Relaxed structures: Fm-3m BaS(100) on Pnma Rb2ZnCl4(001)

6 cells of BaS(100) on 2 of Rb2ZnCl4(001), with [011] along [100]; the film is strained by +4.8% and +2.0% in the plane and −1.1% along its normal. The learned potential PET-MAD placed the film on the substrate, for up to three pairs of terminations. DFT then relaxed up to 6 Å on each side of the interface, with the rest of the substrate held and the rest of the film rigid, and the same atoms of each slab alone.

The interface (36 Ba, 48 Cl, 24 Rb, 36 S and 12 Zn atoms), relaxed in r2SCAN+rVV10:
156
Lattice="0 9.216 0 -14.2037 0 0 0 0 50.4" pbc="T T F"
Rb -8.856 4.99 7.554
Rb -1.754 4.99 7.554
Cl -10.598 7.662 7.743
Cl -7.145 7.68 7.721
Cl -3.496 7.662 7.743
Cl -0.044 7.68 7.721
Cl -8.887 1.891 8.373
Cl -1.785 1.891 8.373
Cl -12.449 4.457 8.456
Cl -5.347 4.457 8.456
Zn -12.431 6.722 8.622
Zn -5.33 6.722 8.622
Rb -12.424 1.099 8.735
Rb -5.323 1.099 8.735
Zn -8.881 2.568 10.529
Zn -1.779 2.568 10.529
Rb -8.871 8.078 10.711
Rb -1.769 8.078 10.711
Cl -8.89 4.805 10.807
Cl -1.788 4.805 10.807
Cl -12.442 7.486 10.785
Cl -5.34 7.486 10.785
Cl -14.188 1.645 11.544
Cl -10.672 1.634 11.543
Cl -7.086 1.645 11.544
Cl -3.571 1.634 11.543
Rb -12.426 4.444 11.841
Rb -5.324 4.444 11.841
Rb -12.428 9.06 13.707
Rb -5.326 9.06 13.707
Cl -14.166 6.257 13.969
Cl -10.691 6.257 13.969
Cl -7.064 6.257 13.969
Cl -3.589 6.257 13.969
Cl -8.877 0.176 14.831
Cl -1.776 0.176 14.831
Cl -12.428 2.929 14.792
Cl -5.326 2.929 14.792
Rb -8.877 3.449 14.895
Rb -1.776 3.449 14.895
Zn -8.877 7.151 14.96
Zn -1.776 7.151 14.96
Zn -12.428 2.065 16.893
Zn -5.326 2.065 16.893
Rb -12.428 5.767 16.958
Rb -5.326 5.767 16.958
Cl -12.428 9.04 17.022
Cl -5.326 9.04 17.022
Cl -8.877 6.287 17.061
Cl -1.776 6.287 17.061
Cl -10.615 2.959 17.884
Cl -7.14 2.959 17.884
Cl -3.513 2.959 17.884
Cl -0.038 2.959 17.884
Rb -8.877 0.156 18.145
Rb -1.776 0.156 18.145
Rb -8.873 4.922 20.006
Rb -1.784 4.957 20.024
Cl -10.619 7.741 20.394
Cl -7.157 7.745 20.408
Cl -3.539 7.771 20.493
Cl -0.033 7.768 20.557
Rb -12.38 1.335 20.805
Rb -5.387 1.331 20.809
Cl -12.481 4.605 20.82
Cl -5.271 4.607 20.789
Cl -1.787 1.909 20.922
Cl -8.885 1.879 20.981
Zn -12.379 6.789 21.422
Zn -5.38 6.788 21.399
Zn -1.797 2.384 23.115
Zn -8.866 2.585 23.172
Cl -8.718 4.813 23.287
Rb -1.833 7.926 23.355
Cl -1.812 4.647 23.482
Rb -8.904 8.066 23.454
Cl -12.254 7.185 23.64
Cl -5.433 7.205 23.612
Cl -7.016 1.498 23.906
Cl -10.764 1.587 23.897
Cl -3.57 1.344 24.021
Cl -0.035 1.321 24.024
Rb -12.743 4.097 24.027
Rb -5.139 4.092 24.006
Ba -1.836 1.348 27.012
S -8.937 8.277 27.033
Ba -11.315 1.365 27.071
Ba -6.559 1.364 27.082
S -13.622 3.742 27.124
S -8.944 3.698 27.117
S -4.26 3.744 27.12
Ba -6.588 6.048 27.149
S -13.744 8.241 27.148
Ba -1.841 5.956 27.183
Ba -11.292 6.054 27.154
S -4.138 8.247 27.153
S -11.303 1.376 30.214
S -6.575 1.378 30.22
S -1.837 1.407 30.194
Ba -13.666 3.679 30.228
Ba -8.94 3.684 30.208
Ba -4.211 3.68 30.227
S -11.295 6.017 30.227
S -6.583 6.015 30.224
S -1.837 5.97 30.249
Ba -13.689 8.311 30.226
Ba -8.938 8.316 30.221
Ba -4.189 8.31 30.228
Ba -11.306 1.389 33.395
Ba -6.572 1.389 33.395
Ba -1.837 1.389 33.395
S -13.674 3.693 33.395
S -8.939 3.693 33.395
S -4.205 3.693 33.395
Ba -11.306 5.997 33.395
Ba -6.572 5.997 33.395
Ba -1.837 5.997 33.395
S -13.674 8.301 33.395
S -8.939 8.301 33.395
S -4.205 8.301 33.395
S -11.306 1.389 36.555
S -6.572 1.389 36.555
S -1.837 1.389 36.555
Ba -13.674 3.693 36.555
Ba -8.939 3.693 36.555
Ba -4.205 3.693 36.555
S -11.306 5.997 36.555
S -6.572 5.997 36.555
S -1.837 5.997 36.555
Ba -13.674 8.301 36.555
Ba -8.939 8.301 36.555
Ba -4.205 8.301 36.555
Ba -11.302 1.393 39.732
Ba -6.567 1.393 39.732
Ba -1.833 1.393 39.732
S -13.677 3.697 39.736
S -8.942 3.697 39.736
S -4.207 3.697 39.736
Ba -11.302 6.001 39.732
Ba -6.567 6.001 39.732
Ba -1.833 6.001 39.732
S -13.677 8.305 39.736
S -8.942 8.305 39.736
S -4.207 8.305 39.736
S -11.307 1.389 42.827
S -6.572 1.389 42.827
S -1.838 1.389 42.827
Ba -13.672 3.692 42.816
Ba -8.938 3.692 42.816
Ba -4.203 3.692 42.816
S -11.307 5.997 42.827
S -6.572 5.997 42.827
S -1.838 5.997 42.827
Ba -13.672 8.3 42.816
Ba -8.938 8.3 42.816
Ba -4.203 8.3 42.816

The strained slab of Fm-3m BaS(100) alone (36 Ba and 36 S atoms), relaxed in r2SCAN+rVV10:
72
Lattice="0 9.216 0 -14.2037 0 0 0 0 28.8" pbc="T T F"
S -13.671 3.699 6.546
S -8.929 3.694 6.547
S -4.201 3.701 6.548
S -13.669 8.307 6.546
S -8.938 8.305 6.548
S -4.2 8.307 6.548
Ba -11.303 1.388 6.553
Ba -6.571 1.397 6.554
Ba -1.832 1.394 6.553
Ba -11.3 6 6.553
Ba -6.565 5.999 6.553
Ba -1.832 6.001 6.554
S -11.304 1.397 9.638
S -6.569 1.4 9.64
S -1.834 1.399 9.638
Ba -13.67 3.698 9.643
Ba -8.935 3.698 9.643
Ba -4.202 3.699 9.644
S -11.305 6.005 9.637
S -6.571 6.007 9.638
S -1.835 6.007 9.639
Ba -13.67 8.307 9.644
Ba -8.937 8.306 9.645
Ba -4.201 8.307 9.642
Ba -11.303 1.393 12.822
Ba -6.568 1.393 12.822
Ba -1.834 1.393 12.822
S -13.67 3.697 12.822
S -8.935 3.697 12.822
S -4.201 3.697 12.822
Ba -11.303 6.001 12.822
Ba -6.568 6.001 12.822
Ba -1.834 6.001 12.822
S -13.67 8.306 12.822
S -8.935 8.306 12.822
S -4.201 8.306 12.822
S -11.303 1.393 15.982
S -6.568 1.393 15.982
S -1.834 1.393 15.982
Ba -13.67 3.697 15.982
Ba -8.935 3.697 15.982
Ba -4.201 3.697 15.982
S -11.303 6.001 15.982
S -6.568 6.001 15.982
S -1.834 6.001 15.982
Ba -13.67 8.306 15.982
Ba -8.935 8.306 15.982
Ba -4.201 8.306 15.982
Ba -11.298 1.398 19.159
Ba -6.564 1.398 19.159
Ba -1.829 1.398 19.159
S -13.673 3.702 19.163
S -8.938 3.702 19.163
S -4.204 3.702 19.163
Ba -11.298 6.006 19.159
Ba -6.564 6.006 19.159
Ba -1.829 6.006 19.159
S -13.673 8.31 19.163
S -8.938 8.31 19.163
S -4.204 8.31 19.163
Ba -13.669 3.697 22.243
Ba -8.934 3.697 22.243
Ba -4.199 3.697 22.243
Ba -13.669 8.305 22.243
Ba -8.934 8.305 22.243
Ba -4.199 8.305 22.243
S -11.303 1.394 22.254
S -6.569 1.394 22.254
S -1.834 1.394 22.254
S -11.303 6.002 22.254
S -6.569 6.002 22.254
S -1.834 6.002 22.254
